Relaxed structures from a DFT study of Zr at the coincidence interface of Cu(111) with N-terminated TiN(111)

They can include metastable forms and reference structures, such as a clean host or a free molecule. Learned potentials proposed many of the starting structures, and made any amorphous part.

A slab (Cu83N36Ti27Zr), relaxed in r2SCAN with the first 30 atoms held:
147
Lattice="7.5849 4.3791 0 -7.5849 4.3791 0 0 0 34.14" pbc="T T F"
Ti -0.851 1.46 12.562
Ti -3.37 2.925 12.562
Ti 1.687 2.925 12.562
Ti -5.908 4.39 12.562
Ti -0.851 4.39 12.562
Ti 4.206 4.39 12.562
Ti -3.38 5.839 12.562
Ti 1.677 5.839 12.562
Ti -0.842 7.304 12.562
N -5.062 2.925 13.506
N -0.005 2.925 13.506
N 5.052 2.925 13.506
N -0.005 0.006 13.638
N -2.534 1.465 13.649
N 2.523 1.465 13.649
N -2.534 4.385 13.638
N 2.523 4.385 13.638
N -0.005 5.844 13.649
Cu -1.256 0.756 15.253
Cu -2.558 2.927 15.253
Cu 2.499 2.927 15.253
Cu -6.316 5.093 15.253
Cu -3.784 5.134 15.253
Cu -1.259 5.093 15.253
Cu 1.273 5.135 15.253
Cu 3.798 5.093 15.253
Cu -0.029 7.306 15.253
Cu -5.062 2.925 15.401
Cu -0.005 2.925 15.401
Cu 5.052 2.925 15.401
Zr 1.682 2.925 5.247
N 2.478 1.543 6.391
N 0.086 2.925 6.392
N 2.479 4.307 6.391
N 0.014 0.037 6.517
N -2.539 1.475 6.465
N -5.05 2.925 6.467
N 5.015 2.925 6.517
N -2.539 4.375 6.465
N 0.014 5.813 6.517
Ti -1.709 2.925 7.328
Ti -4.209 4.368 7.33
Ti 5.893 4.388 7.325
Ti -1.692 5.841 7.325
Ti 3.376 5.86 7.33
Ti 0.842 7.304 7.326
Ti 0.795 1.391 7.559
Ti 3.452 2.925 7.56
Ti 0.795 4.459 7.559
N -3.374 2.925 8.746
N -0.858 1.477 8.785
N 1.682 2.925 8.84
N -5.889 4.383 8.786
N -0.858 4.373 8.785
N 4.203 4.401 8.786
N -3.382 5.828 8.786
N 1.696 5.846 8.786
N -0.847 7.304 8.814
Ti 2.518 1.474 10.045
Ti 0.007 2.925 10.043
Ti 5.064 2.925 10.017
Ti -2.522 4.404 9.976
Ti 2.518 4.376 10.044
Ti 7.574 4.373 10.017
Ti 5.063 5.825 9.976
Ti -0.01 5.855 10.018
Ti 2.501 7.304 9.978
N 0.835 1.46 11.246
N -1.698 2.924 11.227
N 3.372 2.924 11.246
N -4.214 4.377 11.227
N 0.835 4.39 11.246
N 5.891 4.39 11.246
N -1.693 5.839 11.246
N 3.371 5.851 11.227
N 0.844 7.304 11.246
Cu -2.534 4.381 17.306
Cu 2.522 4.381 17.307
Cu 7.579 4.381 17.307
Cu -1.283 2.192 17.352
Cu 1.264 2.182 17.354
Cu 3.774 2.193 17.353
Cu -5.056 4.393 17.353
Cu 0.001 4.392 17.354
Cu 5.057 4.392 17.354
Cu -1.264 6.56 17.353
Cu 1.246 6.572 17.352
Cu 3.792 6.561 17.353
Cu -0.009 1.455 19.407
Cu 2.521 1.461 19.425
Cu 1.263 3.65 19.41
Cu 6.318 3.649 19.407
Cu -3.794 3.652 19.407
Cu -1.273 3.651 19.406
Cu 3.782 3.652 19.41
Cu -2.536 5.834 19.408
Cu -0.005 5.839 19.422
Cu 2.52 5.834 19.408
Cu 5.048 5.839 19.422
Cu 1.254 8.032 19.406
Cu 1.256 0.73 21.48
Cu -2.534 2.919 21.476
Cu -0.004 2.916 21.472
Cu 2.523 2.919 21.486
Cu 5.05 2.917 21.471
Cu -3.796 5.109 21.481
Cu -1.268 5.105 21.475
Cu 1.261 5.107 21.481
Cu 3.784 5.107 21.481
Cu 6.313 5.105 21.475
Cu -0.005 7.299 21.476
Cu 2.523 7.301 21.466
Cu -1.269 2.183 23.536
Cu -5.062 4.384 23.54
Cu -2.529 4.378 23.538
Cu 0.003 4.372 23.541
Cu 5.046 4.372 23.541
Cu 7.576 4.378 23.538
Cu -1.269 6.562 23.536
Cu 1.263 6.569 23.537
Cu 3.784 6.569 23.536
Cu 1.262 2.189 23.551
Cu 3.787 2.188 23.552
Cu 2.523 4.374 23.553
Cu 0.005 1.462 25.597
Cu 2.525 1.48 25.637
Cu -3.8 3.648 25.588
Cu -1.265 3.646 25.588
Cu 1.281 3.634 25.638
Cu 3.768 3.634 25.636
Cu 6.313 3.647 25.587
Cu -2.541 5.84 25.598
Cu -0.004 5.833 25.587
Cu 2.524 5.826 25.598
Cu 5.052 5.833 25.586
Cu 1.262 8.027 25.587
Cu -2.534 2.915 27.642
Cu -0.029 2.913 27.608
Cu -6.34 5.084 27.608
Cu -3.785 5.084 27.61
Cu -1.268 5.102 27.636
Cu 1.248 5.126 27.609
Cu 3.797 5.126 27.607
Cu 6.312 5.102 27.634
Cu -2.511 7.292 27.608
Cu -0.006 7.294 27.642
Cu 2.522 7.297 27.636

A slab (Cu83N36Ti27Zr), relaxed in r2SCAN with the first 30 atoms held:
147
Lattice="7.5849 4.3791 0 -7.5849 4.3791 0 0 0 34.14" pbc="T T F"
Ti -0.851 1.46 12.562
Ti -3.37 2.925 12.562
Ti 1.687 2.925 12.562
Ti -5.908 4.39 12.562
Ti -0.851 4.39 12.562
Ti 4.206 4.39 12.562
Ti -3.38 5.839 12.562
Ti 1.677 5.839 12.562
Ti -0.842 7.304 12.562
N -5.062 2.925 13.506
N -0.005 2.925 13.506
N 5.052 2.925 13.506
N -0.005 0.006 13.638
N -2.534 1.465 13.649
N 2.523 1.465 13.649
N -2.534 4.385 13.638
N 2.523 4.385 13.638
N -0.005 5.844 13.649
Cu -1.256 0.756 15.253
Cu -2.558 2.927 15.253
Cu 2.499 2.927 15.253
Cu -6.316 5.093 15.253
Cu -3.784 5.134 15.253
Cu -1.259 5.093 15.253
Cu 1.273 5.135 15.253
Cu 3.798 5.093 15.253
Cu -0.029 7.306 15.253
Cu -5.062 2.925 15.401
Cu -0.005 2.925 15.401
Cu 5.052 2.925 15.401
N -0.005 0.006 6.5
N -2.533 1.465 6.5
N 2.523 1.465 6.5
N -5.062 2.925 6.5
N -0.005 2.925 6.5
N 5.051 2.925 6.5
N -2.533 4.385 6.5
N 2.523 4.385 6.5
N -0.005 5.844 6.5
Ti 0.838 1.465 7.308
Ti -1.69 2.925 7.308
Ti 3.366 2.925 7.308
Ti -4.219 4.385 7.308
Ti 0.838 4.385 7.308
Ti 5.894 4.385 7.308
Ti -1.691 5.845 7.308
Ti 3.366 5.845 7.308
Ti 0.838 7.304 7.308
N -0.848 1.464 8.845
N -3.375 2.925 8.845
N 1.681 2.925 8.845
N -5.905 4.385 8.845
N -0.848 4.385 8.845
N 4.208 4.385 8.845
N -3.376 5.844 8.845
N 1.68 5.844 8.845
N -0.847 7.304 8.845
Ti -0.005 0.005 9.991
Ti -2.533 1.464 9.992
Ti 2.524 1.464 9.992
Ti -5.061 2.924 9.993
Ti -0.004 2.924 9.993
Ti 5.052 2.924 9.993
Ti -2.533 4.383 9.992
Ti 2.524 4.384 9.991
Ti -0.005 5.844 9.991
N 0.838 1.465 11.236
N -1.69 2.924 11.236
N 3.366 2.925 11.236
N -4.219 4.384 11.236
N 0.838 4.384 11.236
N 5.894 4.384 11.236
N -1.69 5.844 11.236
N 3.367 5.844 11.236
N 0.838 7.303 11.236
Cu -0.006 0.006 17.308
Cu -2.533 4.383 17.308
Cu 2.524 4.385 17.309
Cu -1.28 2.196 17.353
Cu 1.264 2.183 17.355
Cu 3.773 2.197 17.352
Cu -5.054 4.396 17.353
Cu 0.001 4.396 17.355
Cu 5.057 4.395 17.354
Cu -1.263 6.563 17.353
Cu 1.246 6.572 17.352
Cu 3.792 6.562 17.354
Cu -2.531 1.467 19.418
Cu -0.008 1.46 19.411
Cu 2.522 1.465 19.423
Cu -3.794 3.656 19.408
Cu -1.273 3.657 19.41
Cu 1.262 3.656 19.406
Cu 3.782 3.657 19.41
Cu 6.319 3.655 19.408
Cu -2.54 5.841 19.401
Cu -0.007 5.844 19.423
Cu 2.52 5.838 19.41
Cu 1.255 8.032 19.401
Cu -1.263 0.739 21.482
Cu -5.059 2.92 21.473
Cu -2.527 2.929 21.482
Cu -0.002 2.927 21.474
Cu 2.523 2.928 21.482
Cu 5.048 2.93 21.473
Cu -6.324 5.104 21.469
Cu -3.799 5.119 21.483
Cu -1.277 5.122 21.469
Cu 1.261 5.113 21.482
Cu 3.796 5.12 21.468
Cu -0.002 7.302 21.482
Cu -3.787 2.2 23.539
Cu 1.258 2.174 23.538
Cu -5.065 4.371 23.537
Cu -2.545 4.394 23.54
Cu -0.024 4.395 23.538
Cu 2.541 4.395 23.54
Cu 5.061 4.393 23.539
Cu -1.283 6.578 23.537
Cu -0.003 8.75 23.54
Cu -1.259 2.202 23.559
Cu 3.776 2.202 23.557
Cu 1.259 6.562 23.556
Cu -0.058 1.403 25.624
Cu -1.35 3.64 25.624
Cu 3.868 3.643 25.625
Cu -6.325 3.67 25.618
Cu -3.796 3.655 25.605
Cu 6.316 3.657 25.605
Cu -5.007 5.783 25.62
Cu -2.52 5.839 25.618
Cu 5.04 5.838 25.62
Cu -0.032 5.924 25.62
Cu 2.553 5.921 25.624
Zr 1.257 3.655 25.877
Cu 1.26 0.781 27.661
Cu -2.558 2.905 27.679
Cu -5.066 2.957 27.678
Cu -3.767 5.103 27.677
Cu -1.228 5.093 27.66
Cu 3.75 5.093 27.665
Cu 6.285 5.103 27.679
Cu -2.507 7.284 27.678
Cu 0 7.336 27.677
Cu -0.058 2.895 27.993
Cu 2.577 2.894 27.99
Cu 1.259 5.177 27.991
